Relaxed point defects in K2NbTaO6 (P4mm)

Each is one defect in a periodic cell, named by the atoms that it adds and removes. Nearby atoms may have rearranged, and its site needn't be the most stable one. Unless it was free, the lattice is the bulk crystal's, which may come from another functional.

O in place of one K atom (K15Nb8O49Ta8, charge -2, atomic moments summing to 0.9 μB), loosely relaxed in r2SCAN:
80
Lattice="-11.2659 0 0 0 -11.2659 0 -5.6329 -5.6329 8.0878" pbc="T T T"
O -8.582 -8.299 0.024
O -5.472 -0.119 0.013
K -5.582 -8.407 0.069
Nb -5.665 -11.291 2.014
O -4.222 -9.852 1.984
O -1.427 -9.861 1.97
O -9.888 -9.845 1.999
O -7.044 -9.84 1.971
Ta -8.468 -8.477 2.005
O -9.865 -7.053 2.018
O -4.236 -7.058 1.978
O -1.437 -7.061 1.959
O -7.066 -7.045 1.981
O -9.863 -4.214 1.953
O -7.067 -4.222 1.969
O -4.241 -4.232 1.955
O -1.433 -4.229 2.028
Ta -8.441 -2.821 2.026
O -9.864 -1.426 1.982
O -7.055 -1.443 1.993
O -4.227 -1.43 1.996
O -1.42 -1.421 1.951
Nb -11.228 -11.292 2.059
Ta -2.809 -8.498 2.058
Nb -11.265 -5.656 2.112
Nb -5.642 -5.656 2.092
Ta -2.83 -2.818 2.09
K -11.19 -14.011 3.955
O -2.905 -14.019 3.976
O -11.3 -11.277 3.987
K -8.432 -11.262 4.04
O -5.643 -11.283 3.987
O -8.458 -8.468 3.989
K -5.666 -8.496 4.047
O -2.826 -8.469 3.993
O -11.206 -5.716 3.992
K -2.92 -5.743 3.954
O -5.666 -5.633 3.995
O -8.47 -2.836 3.986
K -5.634 -14.085 4.052
K -2.838 -11.308 4.06
K -11.264 -8.458 4.056
K -8.481 -5.659 4.064
O -12.691 -4.234 5.231
O -9.945 -15.464 6.039
O -12.669 -12.782 6.046
O -9.855 -12.68 6.018
O -7.073 -12.717 6.008
O -4.218 -12.71 6.037
O -12.712 -9.883 6.022
O -9.883 -9.878 6.006
O -7.061 -9.875 6.026
O -4.22 -9.851 6.012
O -12.673 -7.085 5.975
O -9.867 -7.061 6.04
O -7.044 -7.056 6.011
O -4.241 -7.076 5.999
O -7.093 -4.249 6.026
O -4.263 -4.21 5.969
Ta -8.457 -14.129 6.089
Nb -11.262 -11.299 6.122
Nb -5.618 -11.322 6.106
Ta -14.089 -8.467 6.122
Ta -8.492 -8.425 6.083
Ta -14.011 -14.237 6.172
Nb -5.597 -5.673 6.155
Nb -11.446 -5.555 6.174
O -12.937 -15.713 7.136
O -8.469 -14.094 8.031
O -11.294 -11.274 8.031
O -5.649 -11.283 8.038
O -14.09 -8.478 8.04
O -8.462 -8.469 8.027
O -5.671 -5.628 8.042
K -5.643 -14.092 8.08
K -14.107 -11.28 8.078
K -8.436 -11.262 8.079
K -11.26 -8.452 8.075
K -5.664 -8.49 8.08
K -8.462 -5.669 8.076

O in place of one Ta atom (K16Nb8O49Ta7, charge -1), loosely relaxed in r2SCAN:
80
Lattice="-11.2659 0 0 0 -11.2659 0 -5.6329 -5.6329 8.0878" pbc="T T T"
K -8.474 -11.173 0.031
K -5.725 -8.425 0.03
K -11.235 -2.824 -0.001
K -11.145 -8.472 0.064
K -8.425 -5.755 0.064
O -7.114 -12.555 1.941
O -4.346 -9.785 1.94
O -4.213 -4.158 1.939
O -1.428 -4.21 1.93
O -4.238 -1.398 1.944
O -1.481 -1.427 1.938
Nb -11.253 -11.255 2.047
O -9.975 -9.957 1.973
O -1.515 -9.882 1.957
Ta -2.809 -8.437 2.043
O -1.441 -7.058 1.953
O -9.914 -6.982 1.979
O -4.183 -7.007 1.957
O -6.937 -6.935 1.982
Nb -5.639 -5.642 2.047
O -9.844 -4.191 1.954
O -7.02 -4.122 1.955
Ta -8.465 -2.824 2.043
O -9.891 -1.448 1.959
Nb -5.529 -11.371 2.056
Nb -11.176 -5.724 2.078
Ta -2.737 -2.894 2.096
O -7.244 -9.664 2.15
O -8.133 -8.738 2.42
O -8.336 -8.566 3.708
K -14.06 -11.267 4.037
O -11.313 -11.285 3.996
K -8.466 -11.298 4.033
O -5.654 -11.244 3.956
K -11.203 -8.468 3.968
K -5.6 -8.433 4.032
O -2.833 -8.446 3.977
K -8.43 -5.695 3.968
O -11.284 -5.615 4.011
O -5.614 -5.585 3.995
K -2.811 -5.649 4.025
K -11.25 -2.822 4.025
O -8.453 -2.801 3.977
K -5.633 -2.839 4.038
O -2.829 -2.807 3.966
O -9.824 -9.806 5.905
O -7.092 -7.076 5.906
O -12.673 -12.654 5.982
O -9.85 -12.672 6.009
O -7.06 -12.672 5.993
O -4.238 -12.66 5.964
O -12.68 -9.832 6.006
O -7.07 -9.828 6.002
O -4.228 -9.838 5.994
O -9.837 -7.061 5.974
O -12.687 -7.042 5.995
O -4.226 -7.048 6.01
O -12.67 -4.228 5.964
O -9.858 -4.211 5.995
O -7.068 -4.22 6.005
O -4.246 -4.226 5.983
Ta -14.073 -14.094 6.101
Ta -8.424 -14.109 6.096
Nb -11.253 -11.304 6.07
Nb -5.612 -11.287 6.115
Ta -14.056 -8.475 6.096
Nb -11.271 -5.628 6.081
Nb -5.597 -5.648 6.072
Ta -8.439 -8.462 6.231
O -14.069 -14.095 7.886
O -11.31 -16.855 8.032
O -8.465 -14.08 8.018
O -11.232 -11.203 7.987
O -5.651 -11.248 8.005
O -14.086 -8.433 8.018
O -8.476 -8.428 8.05
O -5.699 -5.67 7.986
K -8.44 -16.877 8.065
K -8.442 -11.299 8.086
K -11.29 -8.461 8.064

O in place of one Ta atom (K16Nb8O49Ta7, charge -3), loosely relaxed in r2SCAN:
80
Lattice="-11.2659 0 0 0 -11.2659 0 -5.6329 -5.6329 8.0878" pbc="T T T"
K -8.455 -11.168 0.029
K -5.769 -8.482 0.069
K -11.125 -8.45 0.059
K -8.478 -5.787 0.081
O -6.95 -10.109 1.783
O -4.161 -9.906 1.948
O -10.038 -6.965 1.889
O -1.522 -7.026 1.943
O -9.888 -4.176 1.941
O -1.509 -4.242 1.883
O -4.237 -1.54 1.851
O -1.449 -1.45 1.949
Nb -5.617 -11.267 2.05
Nb -11.191 -11.195 1.997
O -9.924 -9.942 2.009
O -1.437 -9.842 1.967
Ta -2.806 -8.452 2.046
O -4.315 -7.128 1.976
Nb -5.627 -5.628 2.025
O -7.097 -4.278 1.974
O -4.272 -4.304 1.972
Ta -8.451 -2.801 2.05
Ta -2.768 -2.793 2.039
O -7.021 -1.531 1.951
O -9.85 -1.44 1.962
Nb -11.226 -5.657 2.056
O -7.209 -6.992 2.257
O -7.749 -8.246 2.773
K -8.421 -11.122 3.903
K -11.159 -8.431 3.916
O -2.85 -2.829 3.936
O -11.29 -11.283 4.022
O -5.61 -11.292 3.994
K -2.803 -11.28 3.999
K -5.572 -8.471 4.044
O -2.826 -8.453 3.986
O -8.509 -8.1 4.023
O -11.303 -5.604 3.999
K -8.496 -5.552 4.031
O -5.623 -5.617 4.025
K -2.812 -5.637 4.005
K -11.27 -2.815 3.994
O -8.466 -2.801 3.988
K -5.628 -2.822 4.008
O -12.684 -12.658 5.94
O -7.061 -9.816 5.91
O -9.858 -12.669 6.025
O -7.087 -12.654 5.978
O -4.241 -12.662 5.97
Nb -11.263 -11.312 6.022
O -12.684 -9.845 6.02
O -9.855 -9.833 5.972
O -4.223 -9.833 5.988
O -12.695 -7.053 5.983
O -9.847 -7.047 5.993
O -4.212 -7.044 6.021
O -12.678 -4.228 5.968
O -9.866 -4.186 5.993
O -7.06 -4.194 6.019
O -4.245 -4.212 5.975
Ta -14.073 -14.117 6.082
Ta -8.433 -14.093 6.098
Nb -5.613 -11.294 6.08
Ta -14.053 -8.477 6.098
Ta -8.432 -8.459 6.094
O -7.043 -7.022 6.064
Nb -11.254 -5.652 6.085
Nb -5.611 -5.658 6.055
O -14.067 -14.057 7.87
O -8.47 -14.075 8.023
O -5.693 -11.216 7.969
O -14.085 -8.46 8.02
O -8.453 -8.479 7.982
O -11.212 -5.692 7.967
O -5.639 -5.621 8.023
O -11.332 -11.322 8.053
K -8.464 -11.276 8.06
K -11.265 -8.483 8.056
K -5.632 -8.452 8.077
K -8.435 -5.643 8.076

O in place of one Ta atom (K16Nb8O49Ta7, charge -5), loosely relaxed in r2SCAN:
80
Lattice="-11.2659 0 0 0 -11.2659 0 -5.6329 -5.6329 8.0878" pbc="T T T"
K -2.809 -11.27 0.012
K -8.459 -11.144 0.036
K -11.137 -8.446 0.045
K -5.755 -8.442 0.034
K -8.455 -5.763 0.044
K -2.812 -5.627 0.008
K -5.63 -2.825 0.012
K -0.007 -2.822 0.008
O -9.999 -9.97 1.818
O -6.901 -9.998 1.752
O -6.927 -6.898 1.807
O -9.978 -6.926 1.862
O -4.203 -4.192 1.922
O -1.435 -4.198 1.931
O -4.196 -1.436 1.915
O -1.44 -1.43 1.923
Nb -5.654 -11.244 2.047
O -4.179 -9.85 1.956
O -1.454 -9.848 1.977
Ta -2.806 -8.46 2.048
O -4.183 -7.046 1.972
O -1.453 -7.045 1.95
O -9.853 -4.182 1.951
O -7.051 -4.18 1.977
Ta -8.438 -2.827 2.049
Ta -2.812 -2.82 2.029
O -9.852 -1.45 1.973
O -7.049 -1.455 1.956
Nb -11.224 -11.252 2.054
Nb -11.232 -5.666 2.064
Nb -5.646 -5.674 2.053
O -8.275 -8.598 2.971
K -8.443 -11.092 3.898
K -11.101 -8.46 3.897
K -5.799 -8.456 3.902
K -8.439 -5.806 3.894
K -2.816 -11.285 3.994
O -11.26 -11.244 4.015
O -5.658 -11.241 4.004
O -2.82 -8.441 3.989
O -11.26 -5.64 4.01
O -5.657 -5.64 4.014
K -2.816 -5.617 3.995
K -11.282 -2.818 3.995
O -8.458 -2.813 3.989
K -5.614 -2.818 3.994
O -2.821 -2.811 3.954
O -8.49 -8.417 4.309
O -12.674 -12.661 5.956
O -9.847 -12.685 5.997
O -7.067 -12.68 5.976
O -4.24 -12.659 5.953
O -12.692 -9.839 5.997
O -4.22 -9.832 5.977
O -12.691 -7.052 5.977
O -4.214 -7.052 5.998
O -12.672 -4.226 5.964
O -9.847 -4.209 5.976
O -7.061 -4.208 5.996
O -4.239 -4.227 5.954
Ta -14.085 -14.083 6.065
Ta -8.438 -14.094 6.075
Nb -11.249 -11.275 6.084
Nb -5.643 -11.257 6.08
O -9.87 -9.858 6.082
O -7.046 -9.855 6.062
Ta -14.072 -8.462 6.075
O -9.869 -7.032 6.095
O -7.043 -7.031 6.079
Nb -5.627 -5.652 6.083
Nb -11.264 -5.636 6.092
Ta -8.466 -8.438 6.158
O -14.095 -14.073 7.855
O -8.455 -14.078 8.01
O -11.25 -11.234 7.99
O -5.657 -11.243 7.984
O -14.088 -8.444 8.01
O -11.236 -5.664 7.984
O -5.665 -5.648 7.991
O -8.441 -8.457 8.075

O in place of one Ta atom (K16Nb8O49Ta7, charge -2, atomic moments summing to 0.9 μB), loosely relaxed in r2SCAN:
80
Lattice="-11.2659 0 0 0 -11.2659 0 -5.6329 -5.6329 8.0878" pbc="T T T"
K -2.805 -5.652 0
K -11.247 -2.828 0
K -8.472 -11.155 0.061
K -11.15 -8.47 0.06
K -5.744 -8.428 0.06
K -8.429 -5.75 0.06
O -7.109 -12.566 1.946
O -10.049 -9.959 1.904
O -4.337 -9.786 1.946
O -6.938 -6.852 1.905
O -1.43 -4.202 1.927
O -4.217 -4.111 1.885
O -4.253 -1.379 1.947
O -1.521 -1.416 1.885
O -1.531 -9.883 1.963
Ta -2.805 -8.45 2.047
O -1.437 -7.063 1.954
O -9.928 -6.97 1.978
O -4.171 -7.001 1.959
O -9.837 -4.196 1.954
O -7.016 -4.103 1.96
Ta -8.45 -2.83 2.046
O -9.895 -1.461 1.961
Nb -5.547 -11.352 2.07
Nb -11.252 -11.28 2.062
Nb -11.186 -5.714 2.077
Nb -5.619 -5.646 2.062
Ta -2.738 -2.893 2.082
O -7.197 -9.724 2.2
O -8.127 -8.763 2.492
O -8.334 -8.581 3.829
K -11.174 -8.481 3.947
K -8.417 -5.726 3.946
K -14.06 -11.272 4.033
O -11.316 -11.292 4.004
K -8.476 -11.288 4.016
O -5.634 -11.264 3.975
K -5.617 -8.425 4.013
O -2.836 -8.444 3.983
O -11.282 -5.617 4.016
O -5.607 -5.582 4.004
K -2.805 -5.644 4.019
K -11.255 -2.827 4.019
O -8.454 -2.8 3.983
K -5.627 -2.838 4.033
O -2.83 -2.802 3.961
O -9.831 -9.818 5.915
O -7.08 -7.069 5.913
O -12.675 -12.659 5.985
O -9.848 -12.677 6.007
O -7.061 -12.673 5.993
O -4.235 -12.664 5.973
O -12.683 -9.831 6.004
O -7.057 -9.843 6.013
O -4.227 -9.838 5.993
O -9.841 -7.057 5.969
O -12.686 -7.044 5.995
O -4.222 -7.05 6.007
O -12.67 -4.228 5.961
O -9.855 -4.214 5.995
O -7.068 -4.217 6.003
O -4.241 -4.223 5.984
Ta -14.069 -14.096 6.102
Ta -8.428 -14.11 6.094
Nb -11.25 -11.297 6.083
Nb -5.612 -11.287 6.115
Ta -14.056 -8.472 6.094
Nb -11.269 -5.63 6.084
Nb -5.602 -5.649 6.082
Ta -8.429 -8.47 6.177
O -14.07 -14.095 7.895
O -11.314 -16.852 8.034
O -8.468 -14.08 8.018
O -5.644 -11.256 8.008
O -11.221 -11.196 7.977
O -14.086 -8.431 8.018
O -8.471 -8.427 8.008
O -5.703 -5.677 7.977
K -11.278 -8.452 8.063
K -8.448 -5.621 8.063

O in place of one Ta atom (K16Nb8O49Ta7, charge -4, atomic moments summing to 0.9 μB), loosely relaxed in r2SCAN:
80
Lattice="-11.2659 0 0 0 -11.2659 0 -5.6329 -5.6329 8.0878" pbc="T T T"
K -8.457 -11.154 0.049
K -2.808 -5.637 0.006
K -11.26 -2.824 0.012
K -5.627 -2.83 0.008
K -2.804 -0.006 0.005
K -11.122 -8.458 0.069
K -5.758 -8.454 0.06
K -8.441 -5.775 0.066
O -6.925 -10.023 1.789
O -9.976 -9.956 1.915
O -4.184 -9.85 1.941
O -1.451 -7.048 1.932
O -9.966 -6.935 1.901
O -6.927 -6.92 1.892
O -9.856 -4.183 1.939
O -4.198 -4.19 1.902
O -1.444 -4.196 1.929
O -4.195 -1.442 1.888
O -1.442 -1.436 1.924
O -1.456 -9.853 1.953
Ta -2.808 -8.455 2.028
O -4.181 -7.043 1.954
O -7.055 -4.187 1.965
Ta -8.437 -2.821 2.044
O -7.042 -1.465 1.953
O -9.851 -1.444 1.961
Nb -11.22 -11.24 2.058
Nb -5.646 -11.246 2.054
Nb -11.222 -5.671 2.064
Nb -5.648 -5.67 2.056
Ta -2.808 -2.821 2.06
O -8 -8.577 3.162
K -8.445 -11.148 3.914
K -11.333 -8.466 3.943
K -8.44 -5.706 3.927
O -11.286 -11.263 4.012
O -5.628 -11.263 4
K -2.808 -11.283 3.99
K -5.583 -8.449 3.978
O -2.826 -8.443 3.979
O -11.275 -5.631 4.008
O -5.622 -5.609 4.008
K -2.806 -5.624 3.988
K -11.274 -2.825 3.989
O -8.461 -2.809 3.986
K -5.616 -2.823 3.988
O -2.843 -2.803 3.967
O -8.874 -8.27 4.148
O -7.076 -9.82 5.926
O -7.073 -7.049 5.947
O -12.683 -12.655 5.959
O -9.853 -12.681 5.996
O -7.08 -12.661 5.972
O -4.245 -12.661 5.97
O -12.698 -9.84 6.003
O -9.855 -9.842 6.024
O -4.235 -9.826 5.984
O -4.225 -7.05 6.003
O -12.709 -7.042 5.983
O -12.672 -4.227 5.968
O -9.854 -4.203 5.976
O -7.062 -4.207 5.994
O -4.248 -4.222 5.963
Ta -14.047 -14.113 6.076
Ta -8.429 -14.108 6.074
Nb -11.239 -11.298 6.082
Nb -5.606 -11.301 6.073
Ta -14.06 -8.476 6.089
O -9.863 -7.05 6.074
Nb -11.24 -5.661 6.09
Nb -5.601 -5.651 6.076
Ta -8.421 -8.47 6.173
O -14.099 -14.071 7.865
O -8.456 -14.077 8.003
O -11.252 -11.235 7.984
O -5.683 -11.22 7.968
O -14.089 -8.444 8.012
O -8.425 -8.449 8.037
O -11.232 -5.666 7.976
O -5.679 -5.66 7.979

O in place of one Nb atom (K16Nb7O49Ta8, charge -1), loosely relaxed in r2SCAN:
80
Lattice="-11.2659 0 0 0 -11.2659 0 -5.6329 -5.6329 8.0878" pbc="T T T"
K -8.518 -11.236 0.03
K -0.029 -2.744 0.03
K -2.698 -11.286 0.079
K -11.243 -8.566 0.079
O -7.176 -12.612 1.945
O -7.039 -6.987 1.942
O -4.234 -7.031 1.929
O -4.281 -4.228 1.942
O -9.919 -4.089 1.944
O -9.735 -9.754 1.981
O -7.002 -9.8 1.96
O -4.248 -9.847 1.955
O -1.474 -9.789 1.992
Ta -8.453 -8.45 2.008
Ta -2.734 -8.531 2.046
O -9.824 -6.957 1.957
O -1.419 -7.017 1.955
O -1.465 -4.261 1.962
O -7.07 -4.197 1.95
Ta -8.355 -2.91 2.036
Ta -2.812 -2.809 2.008
O -1.515 -1.528 1.978
O -4.31 -1.442 1.959
O -10.04 -12.496 2.107
Nb -5.623 -11.248 2.076
Nb -5.553 -5.709 2.117
Nb -11.284 -5.642 2.076
O -10.94 -11.575 2.41
O -11.111 -11.419 3.698
K -14 -11.285 3.949
K -11.245 -8.53 3.95
O -5.65 -11.259 3.978
K -8.413 -11.244 4.022
K -5.63 -8.463 4.038
O -8.422 -8.4 3.993
O -2.843 -8.422 4.004
K -14.068 -5.635 4.038
O -11.27 -5.615 3.977
K -8.445 -5.647 4.043
O -5.65 -5.616 3.974
K -11.286 -2.851 4.022
O -8.464 -2.8 3.963
K -5.617 -2.82 4.043
O -2.865 -2.842 3.994
O -12.662 -12.64 5.9
O -9.888 -9.869 5.901
Ta -14.067 -14.114 6.04
O -9.869 -12.662 5.997
O -7.059 -12.666 5.993
O -4.214 -12.659 6.006
O -12.674 -9.854 5.958
O -7.059 -9.85 6.01
O -4.223 -9.844 5.993
Ta -8.417 -8.464 6.041
O -9.872 -7.051 6.005
O -7.077 -7.05 6.003
O -4.211 -7.053 5.986
O -12.687 -7.039 5.992
O -12.679 -4.204 6.008
O -9.863 -4.206 5.993
O -7.067 -4.196 5.987
O -4.213 -4.189 6.002
Ta -8.429 -14.101 6.095
Nb -5.601 -11.295 6.124
Ta -14.085 -8.446 6.055
Nb -11.236 -5.664 6.124
Nb -11.252 -11.278 6.201
Nb -5.621 -5.644 6.156
O -5.622 -5.642 7.938
O -8.468 -14.063 8.009
O -14.041 -14.017 7.993
O -11.297 -11.235 8.021
O -5.638 -11.248 8.02
O -8.515 -8.489 7.993
O -14.115 -8.416 8.035
O -11.281 -5.628 8.02
K -11.259 -14.107 8.078
K -14.099 -11.268 8.065
K -8.424 -11.272 8.078
K -11.263 -8.432 8.064

O in place of one Nb atom (K16Nb7O49Ta8, charge -3), loosely relaxed in r2SCAN:
80
Lattice="-11.2659 0 0 0 -11.2659 0 -5.6329 -5.6329 8.0878" pbc="T T T"
K -2.687 -11.278 0.08
K -8.563 -11.237 0.089
K -11.261 -8.565 0.065
K -11.293 -2.704 0.089
O -7.123 -12.618 1.947
O -4.246 -9.845 1.949
O -9.757 -9.609 1.85
O -4.25 -7.012 1.923
O -1.421 -7.021 1.947
O -7.06 -6.917 1.855
O -9.902 -4.157 1.944
O -4.336 -4.203 1.863
O -1.614 -1.514 1.89
O -6.993 -9.789 1.961
O -1.488 -9.774 1.995
Ta -8.416 -8.451 2.036
Ta -2.751 -8.515 2.039
O -9.822 -6.934 1.965
O -1.472 -4.272 1.962
O -7.108 -4.145 1.952
Ta -2.799 -2.838 2.039
O -4.322 -1.438 1.966
Nb -5.615 -11.276 2.074
Nb -11.256 -5.654 2.074
Nb -5.583 -5.673 2.072
Ta -8.433 -2.836 2.061
O -9.914 -12.69 2.24
O -10.809 -11.599 2.577
K -13.933 -11.3 3.907
K -11.23 -8.598 3.904
O -5.659 -5.605 3.945
O -11.116 -11.482 3.983
O -5.649 -11.251 3.987
K -8.45 -11.224 3.987
O -8.414 -8.391 3.994
K -5.622 -8.443 4.02
O -2.846 -8.419 4.007
O -11.281 -5.624 3.989
K -8.429 -5.634 4.028
K -2.821 -5.642 4.021
O -2.873 -2.852 3.997
K -11.313 -2.846 3.999
O -8.427 -2.84 4.007
K -5.63 -2.835 4.027
O -9.864 -9.837 5.937
O -12.695 -12.667 5.951
O -9.841 -12.693 6.046
O -7.059 -12.666 5.991
O -4.227 -12.664 5.998
O -12.683 -9.847 5.952
O -7.051 -9.846 5.998
O -4.223 -9.844 5.995
O -4.207 -7.056 5.964
O -12.687 -7.044 5.997
O -9.867 -7.041 5.999
O -7.074 -7.046 5.996
O -12.686 -4.218 6.001
O -9.864 -4.21 5.994
O -7.062 -4.204 6.014
O -4.221 -4.191 5.998
Ta -14.063 -14.106 6.069
Ta -8.431 -14.102 6.088
Nb -11.241 -11.295 6.078
Nb -5.605 -11.288 6.116
Ta -8.426 -8.469 6.067
Ta -14.083 -8.449 6.055
Nb -11.244 -5.663 6.118
Nb -5.619 -5.647 6.139
O -11.278 -11.241 7.939
O -5.605 -5.659 7.921
O -8.457 -14.076 8.017
O -14.032 -14.012 7.976
O -5.644 -11.247 8.016
O -8.51 -8.491 7.979
O -14.132 -8.399 8.028
O -11.285 -5.625 8.019
K -11.256 -14.08 8.073
K -8.45 -11.273 8.072
K -14.073 -11.243 8.054
K -11.284 -8.457 8.057

O in place of one Nb atom (K16Nb7O49Ta8, charge -5), loosely relaxed in r2SCAN:
80
Lattice="-11.2659 0 0 0 -11.2659 0 -5.6329 -5.6329 8.0878" pbc="T T T"
K -8.436 -5.639 0
K -5.626 -2.83 0
K -8.567 -11.25 0.051
K -2.684 -11.259 0.069
K -11.275 -8.579 0.066
K -11.282 -2.697 0.052
O -9.702 -1.564 1.728
O -9.742 -9.697 1.826
O -1.564 -1.519 1.844
O -4.259 -9.84 1.942
O -1.528 -9.742 1.918
O -7.038 -7.014 1.922
O -4.239 -7.026 1.946
O -1.423 -7.007 1.942
O -7.026 -4.238 1.912
O -4.251 -4.227 1.923
O -7.008 -9.84 1.971
Ta -8.45 -8.486 2.036
Ta -2.785 -8.478 2.039
O -9.844 -7.001 1.975
Nb -5.626 -5.638 2.038
O -9.844 -4.262 1.954
O -1.425 -4.258 1.969
Ta -8.459 -2.804 2.026
Ta -2.777 -2.814 2.036
O -7.002 -1.421 1.954
O -4.263 -1.42 1.974
Nb -5.617 -11.281 2.074
Nb -11.248 -5.646 2.075
O -11.017 -11.477 2.968
K -11.26 -13.922 3.889
K -13.919 -11.276 3.886
K -8.596 -11.27 3.898
K -11.253 -8.622 3.881
O -5.64 -11.254 3.989
O -8.454 -8.443 4.006
K -5.63 -8.424 4.005
O -2.831 -8.434 4
O -11.277 -5.625 3.989
K -8.42 -5.631 4.004
O -5.641 -5.623 3.963
K -2.841 -5.635 4.005
O -8.465 -2.799 3.992
K -5.633 -2.845 4.005
O -2.826 -2.815 4.007
O -11.304 -11.236 4.273
O -9.842 -12.689 6.042
O -7.051 -12.664 5.975
O -4.229 -12.671 5.997
O -7.046 -9.851 5.996
O -4.226 -9.853 5.971
O -7.07 -7.057 5.975
O -4.208 -7.056 5.992
O -12.676 -7.039 5.972
O -9.859 -7.036 5.996
O -12.679 -4.22 5.996
O -9.866 -4.214 5.974
O -7.075 -4.19 5.971
O -4.209 -4.195 5.978
Ta -14.066 -14.089 6.071
Ta -8.466 -14.065 6.064
O -12.71 -12.691 6.056
Nb -5.622 -11.276 6.103
Nb -11.293 -11.244 6.129
O -12.707 -9.826 6.062
O -9.84 -9.823 6.055
Ta -8.444 -8.466 6.07
Ta -14.084 -8.446 6.073
Nb -11.255 -5.643 6.102
Nb -5.64 -5.627 6.104
O -5.653 -5.616 7.886
O -8.473 -14.057 7.991
O -14.054 -14.044 7.992
O -5.639 -11.256 8.01
O -14.034 -8.496 7.976
O -8.483 -8.473 7.993
O -11.275 -5.625 8.01
K -11.263 -14.065 8.085
O -11.251 -11.276 8.064
K -8.466 -11.268 8.085

O in place of one Nb atom (K16Nb7O49Ta8, charge -2, atomic moments summing to 0.9 μB), loosely relaxed in r2SCAN:
80
Lattice="-11.2659 0 0 0 -11.2659 0 -5.6329 -5.6329 8.0878" pbc="T T T"
K -2.697 -11.288 0.082
K -8.54 -11.233 0.066
K -11.242 -8.567 0.082
K -11.298 -2.724 0.066
O -7.159 -12.611 1.949
O -9.735 -9.676 1.916
O -4.236 -7.027 1.931
O -7.047 -6.933 1.887
O -4.331 -4.217 1.888
O -9.917 -4.108 1.949
O -1.589 -1.527 1.915
O -6.985 -9.784 1.962
O -4.242 -9.849 1.955
O -1.478 -9.786 1.987
Ta -8.43 -8.455 2.029
Ta -2.739 -8.526 2.045
O -1.415 -7.023 1.955
O -9.818 -6.935 1.96
O -1.479 -4.278 1.963
O -7.092 -4.17 1.958
Ta -8.385 -2.879 2.05
Ta -2.808 -2.833 2.029
O -4.331 -1.446 1.961
O -9.984 -12.557 2.147
Nb -5.614 -11.263 2.077
Nb -11.267 -5.651 2.077
Nb -5.563 -5.7 2.108
O -10.918 -11.609 2.464
O -11.099 -11.437 3.786
K -13.96 -11.295 3.923
K -11.235 -8.57 3.923
O -5.649 -11.255 3.984
K -8.428 -11.235 4.003
K -5.625 -8.457 4.035
O -8.409 -8.386 3.996
O -2.843 -8.422 4.007
K -14.072 -5.64 4.035
O -11.275 -5.617 3.984
K -8.437 -5.643 4.04
O -5.652 -5.612 3.972
O -2.879 -2.855 3.996
K -11.296 -2.839 4.005
O -8.451 -2.813 3.984
K -5.622 -2.827 4.041
O -12.669 -12.649 5.906
O -9.88 -9.862 5.906
O -9.855 -12.675 6.017
O -7.056 -12.668 5.996
O -4.217 -12.657 6.002
O -12.676 -9.853 5.957
O -7.056 -9.85 6.005
O -4.224 -9.844 5.994
O -4.208 -7.056 5.982
O -12.687 -7.04 5.994
O -9.874 -7.049 6
O -7.075 -7.05 6.007
O -12.679 -4.208 6.005
O -9.862 -4.209 5.996
O -7.063 -4.201 5.997
O -4.214 -4.19 6.009
Ta -14.064 -14.11 6.059
Ta -8.427 -14.103 6.096
Nb -5.602 -11.29 6.12
Ta -8.421 -8.467 6.059
Ta -14.08 -8.45 6.058
Nb -11.24 -5.662 6.12
Nb -11.244 -11.286 6.159
Nb -5.617 -5.648 6.153
O -5.62 -5.646 7.938
O -8.466 -14.065 8.013
O -14.028 -14.003 7.977
O -11.29 -11.24 7.984
O -5.64 -11.245 8.018
O -8.528 -8.502 7.977
O -14.117 -8.413 8.031
O -11.284 -5.626 8.018
K -11.256 -14.098 8.082
K -14.088 -11.255 8.065
K -8.433 -11.274 8.082
K -11.275 -8.442 8.064

O in place of one Nb atom (K16Nb7O49Ta8, charge -4, atomic moments summing to 0.9 μB), loosely relaxed in r2SCAN:
80
Lattice="-11.2659 0 0 0 -11.2659 0 -5.6329 -5.6329 8.0878" pbc="T T T"
K -5.629 -8.449 0.001
K -8.437 -5.642 0.002
K -2.818 -5.636 0.003
K -5.622 -2.831 0.001
K -8.564 -11.267 0.08
K -2.686 -11.271 0.092
K -11.27 -8.572 0.08
K -11.279 -2.718 0.068
O -9.733 -1.595 1.774
O -4.261 -9.838 1.938
O -1.525 -9.752 1.925
O -9.745 -9.702 1.866
O -7.024 -7.011 1.903
O -4.25 -7.025 1.923
O -1.429 -7.009 1.941
O -7.018 -4.253 1.887
O -4.248 -4.24 1.926
O -1.533 -1.514 1.929
O -7.006 -1.424 1.945
O -7.009 -9.837 1.963
Ta -8.451 -8.472 2.025
Ta -2.777 -8.479 2.036
O -9.843 -7.004 1.97
O -9.832 -4.278 1.954
O -1.426 -4.254 1.966
Ta -8.446 -2.81 2.028
Ta -2.776 -2.797 2.027
O -4.261 -1.423 1.961
Nb -5.62 -11.271 2.07
Nb -11.249 -5.637 2.079
Nb -5.617 -5.637 2.095
O -10.854 -11.345 2.978
K -11.26 -13.947 3.897
K -8.482 -11.264 3.948
K -2.792 -11.274 3.924
K -11.26 -8.545 3.915
O -5.645 -11.257 3.984
O -8.428 -8.418 4
K -5.628 -8.437 4.01
O -2.844 -8.424 3.998
O -11.28 -5.622 3.989
K -8.426 -5.637 4.009
O -5.647 -5.622 3.984
K -2.827 -5.637 4.009
O -8.434 -2.827 3.99
K -5.628 -2.839 4.009
O -2.851 -2.835 4.007
O -11.537 -11.156 4.108
O -9.868 -12.661 5.939
O -12.694 -12.678 6.004
O -7.064 -12.659 5.978
O -4.231 -12.672 6.002
O -7.053 -9.85 6.001
O -12.687 -9.847 6.026
O -9.865 -9.841 5.965
O -4.233 -9.85 5.977
O -7.076 -7.052 5.989
O -4.208 -7.058 6.007
O -12.681 -7.038 5.972
O -9.861 -7.037 5.997
O -12.683 -4.217 5.996
O -9.879 -4.198 5.971
O -7.074 -4.196 5.994
O -4.22 -4.196 5.994
Ta -14.069 -14.12 6.06
Ta -8.441 -14.093 6.059
Nb -5.609 -11.29 6.112
Ta -14.071 -8.459 6.068
Ta -8.435 -8.48 6.058
Nb -11.243 -5.655 6.105
Nb -5.628 -5.658 6.143
Nb -11.279 -11.283 6.155
O -5.652 -5.62 7.923
O -14.048 -14.037 7.984
O -8.497 -14.037 7.976
O -11.228 -11.265 8.016
O -5.642 -11.256 8.011
O -14.025 -8.503 7.97
O -8.493 -8.478 7.989
O -11.276 -5.625 8.007
